Relaxed structures: amorphous Si68P16Ti16 oxide

A learned potential made each cell by melting and quenching, and DFT then relaxed it at 0 K.

A cell of the glass, with its volume free (O69P6Si22Ti5), relaxed in r2SCAN+rVV10:
102
Lattice="11.5029 0 0 0 11.5029 0 0 0 11.5029" pbc="T T T"
O 1.019 4.976 0.024
O 9.914 5.518 0.025
O 10.422 10.207 0.141
Ti 4.111 1.967 0.174
P 6.642 3.52 0.276
P 9.794 8.831 0.336
O 8.312 8.942 0.482
O 10.183 1.178 0.556
O 5.607 0.921 0.667
Si 2.546 10.912 0.723
Si 8.926 2.111 1.067
O 1.016 11.264 1.165
Si 10.92 11.395 1.188
Ti 10.936 4.691 1.323
Ti 6.527 8.943 1.285
O 10.543 8.229 1.534
O 9.762 3.362 1.699
O 6.439 3.487 1.727
O 3.623 2.282 1.838
Si 6.412 0.661 2.032
O 7.974 1.196 2.002
O 3.495 10.691 2.042
O 6.624 10.507 2.132
O 7.107 7.339 2.156
O 0.953 3.974 2.419
O 4.919 8.353 2.389
O 10.49 5.903 2.605
O 10.367 11.155 2.701
Si 10.464 7.463 3
Si 3.901 9.495 3.035
O 2.21 6.03 3.171
O 5.541 1.174 3.311
Ti 5.883 6.896 3.339
O 2.595 8.614 3.283
P 1.829 4.539 3.506
Ti 3.902 1.967 3.623
O 5.515 5.118 3.698
O 9.184 8.159 3.699
O 2.36 0.919 3.854
O 3.046 3.754 3.875
O 0.282 7.783 3.855
Si 1.843 7.426 4.009
O 7.623 3.326 4.237
Si 10.192 0.047 4.273
O 4.65 10.07 4.354
O 9.013 1.098 4.613
O 7.661 5.951 4.637
Si 6.69 4.581 4.654
O 0.051 0.791 4.755
O 0.975 4.699 4.797
O 5.663 7.749 4.925
O 7.295 9.763 4.929
P 1.531 0.347 5.028
O 10.173 3.394 4.967
Si 8.754 9.062 4.997
Si 8.769 2.597 5.127
O 9.868 10.217 5.13
O 10.257 6.021 5.302
Si 5.761 9.331 5.289
O 1.661 10.414 5.26
Si 11.041 4.612 5.524
O 2.379 7.173 5.494
O 4.184 1.854 5.559
Si 8.753 6.37 5.799
O 6.268 4.326 6.215
O 8.695 7.941 6.184
O 1.861 1.3 6.264
O 8.302 2.737 6.698
P 3.381 1.487 6.814
O 5.401 9.57 6.841
O 8.479 5.387 7.037
O 11.405 4.458 7.074
Si 2.52 7.343 7.088
O 3.71 11.487 7.122
Si 7.523 4.069 7.232
O 2.897 8.883 7.408
Si 4.051 10.009 7.647
O 3.63 6.335 7.738
O 1.137 6.789 7.742
O 3.445 2.373 7.965
Si 0.417 5.427 8.246
O 7.211 4.103 8.801
O 1.334 4.42 9.139
O 10.655 5.954 9.052
O 4.329 10.126 9.231
Si 4.058 6.322 9.302
O 5.637 6.116 9.355
Si 7.01 5.416 9.747
O 8.206 6.498 9.681
O 3.671 7.726 9.932
Si 9.72 6.431 10.234
O 3.265 5.318 10.313
P 2.026 4.395 10.544
Si 4.054 9.165 10.503
O 10.154 7.997 10.6
O 2.553 3.056 10.904
O 5.45 3.158 10.881
O 3.093 0.528 11.233
O 7.019 4.969 11.304
O 7.947 2.675 11.364
O 5.435 9.087 11.361
O 2.735 9.529 11.389

A cell of the glass, with its volume free (O66P4Si22Ti6), relaxed in r2SCAN+rVV10:
98
Lattice="11.2987 0 0 0 11.2987 0 0 0 11.2987" pbc="T T T"
O 8.939 6.035 0.121
Si 5.905 3.227 0.334
O 6.768 4.568 0.379
O 7.558 9.103 0.406
O 2.461 6.601 0.451
O 1.842 3.949 0.594
Si 1.298 5.5 0.715
O 8.343 0.192 0.842
O 10.554 1.269 0.838
O 4.396 3.537 0.76
Si 6.621 0.445 1.154
Si 7.847 5.469 1.18
O 6.461 2.025 1.317
Si 3.003 3.324 1.549
O 0.711 9.237 1.499
O 5.031 9.18 1.638
P 9.538 0.703 1.829
O 2.928 1.729 1.935
O 7.189 6.715 1.93
O 8.618 4.417 2.129
O 0.676 5.732 2.177
O 4.356 6.822 2.592
O 10.037 10.846 2.594
O 6.452 10.989 2.59
O 8.889 1.797 2.666
O 2.866 4.159 2.932
O 10.921 3.377 3.045
P 5.447 9.797 2.961
Si 9.319 3.374 3.103
Ti 0.358 9.718 3.178
Ti 2.916 0.636 3.388
O 5.769 4.94 3.45
O 1.28 11.228 3.407
O 4.238 10.578 3.544
Ti 4.024 5.535 3.596
Ti 6.402 6.672 3.582
Ti 0.605 4.791 3.784
O 6.094 8.794 3.856
O 1.741 8.676 4.033
O 10.425 8.882 4.371
O 10.478 5.625 4.522
O 8.724 3.698 4.563
O 2.114 6.231 4.575
O 7.877 6.299 4.598
O 2.824 1.615 4.863
Si 8.99 5.244 5.091
O 4.949 6.567 5.051
P 1.876 7.628 5.115
O 1.226 3.722 5.183
Si 1.704 2.354 5.822
P 10.642 8.717 5.891
O 0.578 7.661 5.997
O 0.448 1.333 6.077
O 3.025 8.004 6.083
O 0.084 10.055 6.287
Si 4.309 6.992 6.42
O 9.03 5.128 6.676
O 9.54 8.315 6.739
Si 11.27 0.174 7.084
O 3.74 5.643 7.134
O 2.399 2.585 7.253
O 5.346 7.732 7.386
O 9.74 0.394 7.563
O 4.955 2.463 7.872
Si 8.32 5.13 8.094
O 7.299 1.304 8.17
O 7.242 3.916 8.188
O 0.972 0.064 8.349
O 7.548 6.51 8.371
Si 3.447 2.618 8.457
Si 6.408 2.599 8.583
Si 8.652 0.644 8.724
Si 6.116 7.148 8.703
Si 3.701 5.554 8.76
O 9.561 4.956 9.115
O 3.323 4.054 9.211
O 2.671 6.713 9.195
O 5.175 5.956 9.328
O 3.014 1.402 9.479
O 8.292 10.583 9.534
Si 1.525 0.792 9.687
O 6.276 8.395 9.677
O 9.268 1.651 9.844
O 0.56 2.065 10.009
O 6.064 2.6 10.16
O 1.207 8.502 10.333
Si 2.592 7.651 10.519
Si 10.03 5.154 10.631
O 3.851 8.653 10.685
Si 10.459 2.211 10.757
O 0.212 5.74 10.815
O 1.338 11.035 10.904
O 10.228 9.794 11.032
Si 8.635 9.969 10.976
Ti 5.58 9.211 11.139
Si 0.551 9.646 11.24
O 5.829 11.082 11.231
O 10.09 3.655 11.283

A cell of the glass, with its volume free (O69P6Si22Ti5), relaxed in r2SCAN+rVV10:
102
Lattice="11.3713 0 0 0 11.3713 0 0 0 11.3713" pbc="T T T"
Si 2.597 6.478 0.4
Si 1.246 1.514 0.518
O 7.427 2.477 0.483
O 8.554 6.894 0.743
Si 9.701 5.76 0.948
Si 4.723 4.293 0.996
O 6.271 4.789 1.024
O 3.618 5.454 1.146
O 9.989 11.225 1.133
O 1.039 0.06 1.27
O 8.953 4.38 1.327
Si 8.394 10.84 1.274
Si 7.482 3.778 1.448
O 1.76 7.349 1.388
O 0.968 2.69 1.572
O 8.349 9.303 1.639
O 0.028 9.238 1.799
Si 7.833 7.777 1.9
O 6.19 7.932 1.851
P 11.211 10.708 1.932
O 10.779 6.115 2.099
O 4.638 3.165 2.196
O 7.764 0.416 2.413
Ti 0.394 7.542 2.697
O 7.152 3.352 2.985
O 3.834 8.529 3.065
Si 5.442 8.641 3.097
O 5.829 10.206 3.215
O 8.223 7.205 3.33
Ti 1.255 2.855 3.415
O 11.052 11.163 3.387
Si 5.665 2.903 3.454
Si 6.749 0.081 3.628
O 1.922 1.213 3.846
O 5.767 1.343 3.885
O 1.696 7.232 3.987
O 10.583 8.049 4.037
O 2.519 3.925 4.125
Si 2.774 8.357 4.298
O 11.223 3.094 4.436
O 5.929 7.924 4.477
O 1.994 9.807 4.467
O 5.095 3.784 4.688
O 9.084 5.057 4.652
Ti 1.083 11.297 4.717
Ti 9.363 6.992 4.822
O 7.718 11.064 4.871
Si 3.588 3.887 5.316
Ti 9.739 3.655 5.438
O 8.85 2.006 5.459
O 3.617 8.05 5.657
Si 8.731 0.471 5.861
Si 5.204 7.873 5.885
O 8.289 7.868 6.128
O 10.203 11.074 6.128
O 3.443 5.231 6.217
O 10.657 6.554 6.244
O 1.607 0.43 6.443
O 3.485 2.647 6.385
O 5.59 6.573 6.773
O 5.667 9.176 6.808
O 5.753 1.56 7.192
O 9.905 4.224 7.153
O 8.07 0.265 7.334
Si 4.51 5.524 7.394
Si 4.542 2.569 7.613
Si 10.332 5.733 7.581
O 0.732 9.855 7.572
Si 10.554 10.403 7.615
P 1.945 10.873 7.639
Si 8.628 7.965 7.691
O 3.273 10.304 7.713
O 5.105 4.094 7.868
O 9.621 9.201 8.014
Si 6.771 0.736 8.12
O 0.296 2.467 8.265
O 9.118 6.572 8.337
P 5.989 9.231 8.299
O 3.811 6.368 8.624
O 7.278 8.471 8.557
O 0.178 5.629 8.697
O 6.077 10.697 8.7
O 10.53 0.218 8.765
O 1.606 0.366 8.942
O 3.914 1.98 8.977
P 0.288 1.276 9.086
O 4.883 8.598 9.166
O 7.161 1.612 9.399
P 4.614 7.102 9.762
P 0.263 6.255 10.127
O 5.842 6.435 10.147
O 0.181 7.711 10.193
O 0.197 1.511 10.624
Si 4.065 2.013 10.587
O 1.613 5.654 10.717
O 3.556 7.451 10.816
O 10.503 5.492 10.916
Si 6.883 1.277 10.959
O 4.382 3.544 10.974
O 5.28 1.068 11.111
O 2.729 1.499 11.306
O 7.659 11.256 11.274

A cell of the glass, with its volume free (O66P4Si23Ti5), relaxed in r2SCAN+rVV10:
98
Lattice="11.4196 0 0 0 11.4196 0 0 0 11.4196" pbc="T T T"
O 1.562 3.796 0.003
O 7.972 5.477 0.04
O 0.258 6.06 0.08
O 0.345 8.535 0.131
Si 8.661 4.018 0.19
P 6.168 10.074 0.441
O 5.67 6.669 0.481
Ti 7.375 7.141 0.562
O 1.47 1.232 0.737
O 2.716 6.07 0.83
Si 1.409 5.142 0.858
O 9.719 7.436 0.929
O 10.666 11.362 0.85
O 5.39 3.581 0.989
O 10.067 4.209 0.968
O 7.879 2.943 1.123
O 6.792 8.907 1.219
O 5.488 11.125 1.168
Si 0.264 0.835 1.757
Si 6.534 3.056 1.988
O 11.089 2.21 2.336
Si 10.831 3.787 2.322
O 0.772 4.715 2.29
O 7.8 6.566 2.542
O 6.181 1.698 2.707
O 11.394 8.77 2.787
Ti 9.835 7.914 2.905
O 0.62 11.359 3.035
O 6.768 4.282 3.06
O 8.757 9.173 3.449
O 9.971 4.127 3.633
P 7.072 5.688 3.593
O 4.27 11.282 3.57
Si 0.691 9.897 3.726
Si 5.712 0.574 3.777
O 4.619 8.625 3.925
O 2.236 9.569 3.893
O 5.758 6.258 4.05
O 6.822 10.834 3.993
O 10.231 6.694 4.176
Si 3.752 9.92 4.3
Si 7.68 9.617 4.624
Si 9.696 5.273 4.731
O 8.045 5.454 4.786
Si 5.363 7.64 5.03
O 6.873 8.304 5.039
O 5.59 1.5 5.117
O 11.323 9.826 5.136
O 8.521 10.032 5.923
O 3.837 10.233 5.892
O 8.004 1.113 6.079
O 10.334 4.827 6.118
O 4.634 7.288 6.328
Si 6.544 1.678 6.394
Si 11.396 9.735 6.748
O 1.233 3.597 7.004
O 6.434 3.176 7.118
O 2.616 0.692 7.25
O 1.531 9.793 7.165
Si 2.977 10.521 7.206
O 10.855 8.275 7.344
Ti 8.71 11.26 7.267
Si 11.267 4.351 7.365
O 10.526 10.941 7.402
O 5.775 0.976 7.718
Ti 2.303 2.342 7.877
O 3.956 2.961 8.163
O 10.434 3.275 8.221
O 0.161 5.768 8.151
Si 5.511 2.498 8.308
O 8.617 1.262 8.534
Si 11.38 7.311 8.522
O 3.775 9.977 8.519
O 7.839 10.005 8.556
Si 9.578 2.326 9.211
O 1.24 8.047 9.217
O 1.638 2.053 9.526
O 4.03 7.482 9.715
Si 4.019 9.1 9.837
O 5.914 2.71 9.869
O 10.336 7.287 9.873
P 8.16 9.705 9.987
O 10.538 1.378 10.145
O 0.644 10.635 10.051
O 8.842 3.395 10.161
O 9.635 10.105 10.247
O 4.254 4.662 10.354
O 7.904 8.26 10.397
Si 1.292 9.201 10.366
O 5.358 9.49 10.646
Si 10.701 11.293 10.652
Si 4.821 3.253 10.939
O 2.785 9.403 10.877
O 7.407 10.662 10.992
O 3.651 2.174 11.147
Si 2.048 2.285 11.073
Ti 4.126 6.283 11.06
P 10.846 7.317 11.329

A cell of the glass, with its volume free (O69P6Si22Ti5), relaxed in r2SCAN+rVV10:
102
Lattice="11.2533 0 0 0 11.2533 0 0 0 11.2533" pbc="T T T"
O 10.323 1.81 0.053
Si 4.564 6.89 0.11
O 5.108 2.145 0.158
P 3.436 2.166 0.186
O 1.723 2.323 0.251
O 3.151 6.109 0.319
O 9.003 10.526 0.337
Si 9.284 6.98 0.429
O 7.727 2.248 0.679
O 3.513 3.582 0.886
O 7.913 6.257 0.873
O 3.409 0.782 0.963
O 0.776 0.1 1.149
Si 6.23 2.615 1.227
O 1.07 4.636 1.323
Si 2.666 4.901 1.275
O 6.204 4.227 1.443
O 5.409 6.831 1.526
O 10.109 7.729 1.617
Si 6.642 5.747 1.749
Si 2.254 11.237 1.8
Si 8.513 10.666 1.867
O 6.91 10.799 1.886
O 2.624 9.747 2.135
O 9.664 5.113 2.343
O 9.291 0.671 2.514
O 5.902 1.815 2.614
Ti 11.246 4.4 2.75
O 3.118 5.217 2.821
O 8.813 9.367 2.839
Si 6.037 0.25 3.081
P 9.958 8.316 3.062
O 2.175 0.949 3.181
O 10.94 2.652 3.25
O 7.2 5.718 3.291
O 4.701 10.653 3.37
O 2.637 7.552 3.512
Si 8.772 5.643 3.63
O 11.191 8.804 3.64
Si 10.13 1.328 3.704
O 0.876 5.678 3.776
Ti 3.439 9.34 3.824
P 2.383 6.116 3.887
O 9.271 7.178 3.912
O 0.016 0.229 4.195
O 6.967 0.197 4.391
P 1.513 0.382 4.444
O 9.286 4.49 4.669
O 2.151 10.332 4.836
O 9.191 1.484 5.003
O 2.839 5.725 5.239
O 4.243 8.815 5.331
O 1.695 1.439 5.547
Si 7.97 0.557 5.581
O 4.888 3.801 6.21
O 8.537 10.415 6.218
Si 9.276 4.494 6.308
O 8.512 5.932 6.424
O 5.155 6.626 6.362
Si 4.97 8.184 6.634
O 7.196 1.297 6.746
O 10.92 4.44 6.7
Ti 4.026 5.117 6.657
O 6.349 9.03 6.805
Si 1.719 1.179 7.176
O 8.545 3.434 7.207
Si 7.779 9.51 7.326
O 2.09 4.563 7.473
O 0.999 11.019 7.484
O 3.26 1.121 7.58
O 8.687 8.191 7.649
O 0.804 2.435 7.726
P 0.754 3.998 7.727
Si 8.321 6.65 7.847
O 4.095 8.481 7.987
Ti 7.241 2.401 8.175
O 4.526 5.302 8.54
O 6.819 6.492 8.481
O 5.653 1.646 8.684
O 9.398 5.881 8.741
O 7.736 10.212 8.8
Si 4.23 1.017 8.889
Si 0.846 10.388 8.994
O 0.214 4.361 9.148
P 5.903 5.382 9.12
O 6.678 4.098 9.153
O 10.668 9.7 9.219
O 8.39 1.69 9.425
Si 3.69 9.217 9.358
O 2.06 9.385 9.393
O 4.286 10.732 9.428
O 0.888 0.502 9.853
O 3.352 1.985 9.895
Si 10.137 5.023 9.861
Ti 9.021 9.695 9.978
O 9.188 3.926 10.505
O 5.653 5.962 10.537
O 8.761 8.021 10.557
O 4.251 8.293 10.613
Si 8.882 2.369 10.804
O 10.459 6.068 11.035
Si 0.564 1.231 11.247

A cell of the glass, with its volume free (O69P6Si22Ti5), relaxed in r2SCAN+rVV10:
102
Lattice="11.3611 0 0 0 11.3611 0 0 0 11.3611" pbc="T T T"
Si 9.597 2.368 0.121
Ti 5.258 3.082 0.424
Si 1.135 3.262 0.546
O 1.142 4.931 0.459
Si 9.102 9.394 0.51
O 6.948 5.68 0.592
O 0.482 7.291 0.684
O 10.945 2.941 0.754
P 11.3 5.851 0.802
Ti 5.242 6.268 0.756
O 4.536 4.547 1.148
O 5.616 8.057 1.116
Si 1.598 8.396 1.143
O 8.854 1.466 1.24
O 10.471 9.963 1.211
O 6.311 2.129 1.608
O 2.873 7.485 1.592
O 7.912 9.326 1.565
O 1.969 2.767 1.799
O 0.757 0.316 2.071
Si 6.447 9.017 2.137
O 10.843 5.546 2.222
Si 7.776 2.092 2.26
O 1.064 9.225 2.415
P 11.342 10.419 2.462
O 5.778 10.462 2.475
O 3.474 0.237 2.729
O 8.21 3.584 2.771
Ti 2.199 1.454 3.096
O 4.651 6.404 3.139
Si 3.064 6.839 3.089
O 1.986 5.686 3.37
O 7.985 1.117 3.598
O 6.46 8.242 3.551
Si 4.785 11.131 3.558
O 10.597 10.436 3.719
Ti 0.282 5.359 3.915
O 3.375 2.579 4.047
O 2.75 8.02 4.146
O 5.935 3.511 4.162
O 8.987 7.779 4.197
Ti 7.59 4.242 4.348
Si 5.788 6.99 4.275
O 5.39 0.988 4.438
O 9.405 5.243 4.605
O 1.384 0.911 4.677
O 10.182 1.627 4.735
Si 4.82 2.491 4.743
O 6.826 5.872 4.69
O 4.369 10.049 4.695
P 8.666 1.463 4.93
O 0.52 3.912 4.934
P 9.599 6.74 5.002
O 11.201 6.781 4.955
Si 3.773 8.679 5.192
O 8.127 2.758 5.506
O 4.844 7.515 5.494
Si 0.124 1.058 5.614
O 8.427 0.268 5.866
O 4.778 2.806 6.36
O 10.99 11.1 6.404
Si 0.878 3.678 6.497
O 2.911 9.022 6.55
O 9.263 6.787 6.569
O 2.451 3.904 6.689
O 9.185 9.205 6.668
O 0.38 2.171 6.802
Si 9.473 10.76 6.814
O 7.004 7.946 7.009
P 8.429 7.97 7.284
O 1.325 7.261 7.37
Si 3.78 3.415 7.462
O 0.189 4.794 7.468
P 2.446 8.235 7.757
O 4.319 4.763 8.237
O 3.633 7.433 8.303
O 9.202 11.269 8.299
Si 0.714 6.027 8.36
O 3.386 2.265 8.528
O 8.873 7.937 8.744
O 1.927 9.266 8.73
Si 3.652 5.95 9.11
O 2.042 5.657 9.239
O 10.915 6.698 9.184
O 8.231 5.738 9.702
O 11.302 10.563 9.791
Si 9.831 11.281 9.774
O 2.395 0.225 9.875
Si 2.891 1.768 9.98
Si 9.444 6.849 9.963
Si 1.501 10.268 9.98
O 9.972 1.463 10.207
O 6.235 3.788 10.395
O 1.665 2.712 10.481
O 4.429 6.287 10.461
O 8.803 10.5 10.724
Si 7.547 4.711 10.751
O 4.092 1.912 11.04
O 8.618 3.577 11.137
O 10.156 5.694 11.218
O 9.328 7.976 11.155
O 1.884 9.363 11.258
